Relaxed structures: SrY4Se5

Shear strain was applied to SrY4Se5 between [0001] and [1-100]. The strain is the decrease of the right angle between them, in hundredths of a radian. Indices refer to the conventional cell of the ordered crystal (R-3m). Only the atoms relaxed in the strained cells.

SrY4Se5 (R-3m), relaxed in PBEsol (VASP):
{"group": "R-3m", "cell": {"a": 4.09, "c": 49.992}, "sites": [["Se", "3b", 0, 0, 0.5], ["Se", "6c", 0, 0, 0.1025], ["Se", "6c", 0, 0, 0.2954], ["Sr", "3a", 0, 0, 0], ["Y", "6c", 0, 0, 0.1996], ["Y", "6c", 0, 0, 0.4046]]}

SrY4Se5 (R-3m), +0.75% shear strain between [0001] and [1-100], relaxed in r2SCAN (VASP):
{"group": "C2/m", "cell": {"a": 7.172, "b": 4.141, "c": 17.007, "beta": 97.65}, "sites": [["Se", "2d", 0, 0.5, 0.5], ["Se", "4i", 0.1025, 0, 0.3071], ["Se", "4i", 0.2049, 0.5, 0.1135], ["Sr", "2a", 0, 0, 0], ["Y", "4i", 0.0949, 0.5, 0.7859], ["Y", "4i", 0.1999, 0, 0.5997]]}

SrY4Se5 (R-3m), +0.75% shear strain between [0001] and [1-100], relaxed in PBEsol (VASP):
{"group": "C2/m", "cell": {"a": 7.084, "b": 4.09, "c": 16.813, "beta": 97.64}, "sites": [["Se", "2d", 0, 0.5, 0.5], ["Se", "4i", 0.1026, 0, 0.3074], ["Se", "4i", 0.2051, 0.5, 0.1137], ["Sr", "2a", 0, 0, 0], ["Y", "4i", 0.095, 0.5, 0.7863], ["Y", "4i", 0.1996, 0, 0.5987]]}

SrY4Se5 (R-3m), +1.5% shear strain between [0001] and [1-100], relaxed in r2SCAN (VASP):
{"group": "C2/m", "cell": {"a": 7.172, "b": 4.141, "c": 16.99, "beta": 97.23}, "sites": [["Se", "2d", 0, 0.5, 0.5], ["Se", "4i", 0.1026, 0, 0.3071], ["Se", "4i", 0.2053, 0.5, 0.1135], ["Sr", "2a", 0, 0, 0], ["Y", "4i", 0.0945, 0.5, 0.7859], ["Y", "4i", 0.2, 0, 0.5997]]}

SrY4Se5 (R-3m), +1.5% shear strain between [0001] and [1-100], relaxed in PBEsol (VASP):
{"group": "C2/m", "cell": {"a": 7.084, "b": 4.09, "c": 16.795, "beta": 97.22}, "sites": [["Se", "2d", 0, 0.5, 0.5], ["Se", "4i", 0.1028, 0, 0.3074], ["Se", "4i", 0.2056, 0.5, 0.1137], ["Sr", "2a", 0, 0, 0], ["Y", "4i", 0.0945, 0.5, 0.7863], ["Y", "4i", 0.1996, 0, 0.5987]]}

SrY4Se5 (R-3m), +2.25% shear strain between [0001] and [1-100], relaxed in r2SCAN (VASP):
{"group": "C2/m", "cell": {"a": 7.173, "b": 4.141, "c": 16.973, "beta": 96.81}, "sites": [["Se", "2d", 0, 0.5, 0.5], ["Se", "4i", 0.1027, 0, 0.3071], ["Se", "4i", 0.2057, 0.5, 0.1135], ["Sr", "2a", 0, 0, 0], ["Y", "4i", 0.0942, 0.5, 0.7859], ["Y", "4i", 0.2001, 0, 0.5997]]}

SrY4Se5 (R-3m), +2.25% shear strain between [0001] and [1-100], relaxed in PBEsol (VASP):
{"group": "C2/m", "cell": {"a": 7.084, "b": 4.09, "c": 16.778, "beta": 96.8}, "sites": [["Se", "2d", 0, 0.5, 0.5], ["Se", "4i", 0.103, 0, 0.3074], ["Se", "4i", 0.2061, 0.5, 0.1137], ["Sr", "2a", 0, 0, 0], ["Y", "4i", 0.0941, 0.5, 0.7863], ["Y", "4i", 0.1996, 0, 0.5987]]}
